Relaxed structures from a DFT study of the aqueous cleavage of the Si-O bond of Si(OH)3-OSi(OH)3 (a cluster model of SiO2) by HF with H3PO4; 3 further explicit waters, its parts already together

They can include metastable forms and fragments. Learned potentials proposed many of the starting structures.

The reactants' complex (1 F, 16 H, 14 O, 1 P and 2 Si atoms, singlet), relaxed in B3LYP-D4 in a continuum of water:
34
pbc="F F F"
O 1.278 -2.843 -0.795
Si 1.584 -1.403 -1.477
O 2.862 -1.511 -2.483
O 2.006 -0.277 -0.355
O 0.281 -0.855 -2.287
Si -1.224 -0.225 -2.264
O -1.16 1.4 -2.159
O -2.038 -0.616 -3.623
O -2.061 -0.848 -1.007
F -1.085 -2.879 0.255
O -1.051 2.752 1.195
P 0.502 2.699 1.086
O 0.793 4.246 0.935
O 0.86 2.058 -0.311
O 1.217 2.047 2.213
O -2.282 0.481 1.332
O -0.822 -1.527 2.243
O 1.596 -0.586 2.244
H 0.379 -2.954 -0.377
H 2.791 -2.062 -3.277
H 1.968 -0.527 0.609
H -0.508 1.777 -1.531
H -1.752 -0.239 -4.469
H -1.739 -1.694 -0.58
H 0.14 -1.201 2.287
H -1.537 1.86 1.256
H 1.735 4.485 0.887
H 1.359 1.175 -0.305
H -3.195 0.557 1.655
H -2.334 0.083 0.423
H -1.389 -0.724 2.031
H -0.92 -2.162 1.397
H 1.501 0.4 2.355
H 2.244 -0.889 2.899

The products' complex (1 F, 16 H, 14 O, 1 P and 2 Si atoms, singlet), relaxed in B3LYP-D4 in a continuum of water:
34
pbc="F F F"
O 3.276 0.397 -2.523
Si 2.805 1.057 -1.092
O 1.588 2.078 -1.442
O 4.095 1.844 -0.486
O 2.343 -0.097 -0.024
Si 0.022 0.145 2.685
O 1.595 0.471 2.524
O -0.868 1.239 1.864
O -0.391 -1.381 2.27
F -0.314 0.254 4.247
O 0.003 -1.372 -0.437
P -1.038 -0.588 -1.177
O -0.946 -0.624 -2.719
O -2.501 -1.051 -0.896
O -0.923 0.957 -0.807
O -3.126 -1.545 1.572
O -3.46 1.133 2.228
O 1.245 -0.844 -3.945
H 4.06 -0.174 -2.542
H 0.666 1.788 -1.279
H 4.035 2.264 0.386
H 2.003 0.293 1.64
H -1.868 1.257 2.014
H -0.223 -1.591 1.317
H -0.901 1.136 0.179
H 1.545 -0.651 -0.243
H -0.014 -0.709 -3.178
H -2.752 -1.264 0.067
H -2.263 -1.688 2.018
H -3.664 -2.334 1.746
H -3.944 1.62 1.543
H -3.577 0.182 2.004
H 1.485 -1.781 -4.029
H 2.005 -0.42 -3.481

An intermediate (1 F, 16 H, 14 O, 1 P and 2 Si atoms, singlet), relaxed in B3LYP-D4 in a continuum of water:
34
pbc="F F F"
O -0.72 2.696 -0.548
Si 0.36 2.176 0.56
O 0.82 3.454 1.468
O 1.628 1.535 -0.288
O -0.223 1.084 1.583
Si -0.468 -0.497 2.033
O -1.91 -0.692 0.998
O -1.393 -0.769 3.387
O 0.246 -1.696 1.073
F 0.992 -0.476 3.003
O 0.41 -1.522 -1.48
P -0.744 -0.837 -2.285
O -0.192 -0.114 -3.469
O -1.757 -1.948 -2.733
O -1.498 0.142 -1.323
O -2.704 -2.937 -0.499
O 3.145 0.079 1.34
O 1.74 1.375 -2.823
H -1.124 1.974 -1.072
H 1.199 4.229 1.028
H 2.279 0.985 0.24
H -2.704 -0.271 1.359
H -0.9 -0.738 4.219
H 1.136 -1.951 1.358
H 2.52 -0.119 2.069
H 0.31 -1.619 -0.47
H 0.936 0.778 -3.14
H -1.732 -0.203 -0.353
H -2.246 -3.75 -0.235
H -2.174 -2.415 -1.929
H -2.422 -2.255 0.155
H 3.862 0.588 1.748
H 1.616 2.271 -3.186
H 1.709 1.443 -1.789

An intermediate (1 F, 16 H, 14 O, 1 P and 2 Si atoms, singlet), relaxed in B3LYP-D4 in a continuum of water:
34
pbc="F F F"
O 0.754 2.41 -0.751
Si 1.637 1.051 -0.747
O 1.862 0.571 0.806
O 3.01 1.436 -1.527
O 0.777 -0.118 -1.574
Si 1.213 -1.938 -1.767
O 2.605 -1.525 -0.952
O -0.193 -2.243 -0.904
O 1.093 -1.711 -3.404
F 1.614 -3.578 -1.877
O -3.04 0.303 -0.607
P -2.328 0.32 0.695
O -3.311 0.303 1.913
O -1.462 1.641 0.811
O -1.369 -0.892 0.952
O -1.985 0.454 4.13
O -1.357 0.481 -2.693
O 0.219 1.569 2.799
H -0.128 2.344 -0.33
H 2.259 -0.31 0.91
H 3.652 0.726 -1.682
H 3.225 -2.244 -0.766
H -0.395 -3.181 -0.767
H 1.225 -2.515 -3.927
H -0.907 -1.344 0.17
H -1.35 1.39 -3.032
H -2.846 0.333 2.824
H -0.873 1.696 1.636
H -1.112 0.763 3.798
H -1.818 -0.414 4.529
H -2.046 0.462 -1.975
H -0.125 0.173 -2.064
H 0.93 1.18 2.238
H 0.569 2.409 3.135
